Relaxed structures: MgSnPbBr6

Hydrostatic pressure was applied to MgSnPbBr6. The atoms and the lattice relaxed at each pressure.

MgSnPbBr6 (P312), at 2 GPa, relaxed in PBEsol:
{"group": "P312", "cell": {"a": 7.027, "c": 6.208}, "sites": [["Br", "6l", 0.0051, 0.3226, 0.224], ["Mg", "1a", 0, 0, 0], ["Pb", "1f", "2/3", "1/3", 0.5], ["Sn", "1d", "1/3", "2/3", 0.5]]}

MgSnPbBr6 (P312), at 4 GPa, relaxed in PBEsol:
{"group": "P312", "cell": {"a": 6.899, "c": 6.162}, "sites": [["Br", "6l", 0.0052, 0.3247, 0.2201], ["Mg", "1a", 0, 0, 0], ["Pb", "1f", "2/3", "1/3", 0.5], ["Sn", "1d", "1/3", "2/3", 0.5]]}

MgSnPbBr6 (P312), at 6 GPa, relaxed in PBEsol:
{"group": "P312", "cell": {"a": 6.775, "c": 6.153}, "sites": [["Br", "6l", 0.0053, 0.327, 0.2166], ["Mg", "1a", 0, 0, 0], ["Pb", "1f", "2/3", "1/3", 0.5], ["Sn", "1d", "1/3", "2/3", 0.5]]}

MgSnPbBr6 (P312), at 8 GPa, relaxed in PBEsol:
{"group": "P312", "cell": {"a": 6.652, "c": 6.172}, "sites": [["Br", "6l", 0.0054, 0.3294, 0.2135], ["Mg", "1a", 0, 0, 0], ["Pb", "1f", "2/3", "1/3", 0.5], ["Sn", "1d", "1/3", "2/3", 0.5]]}
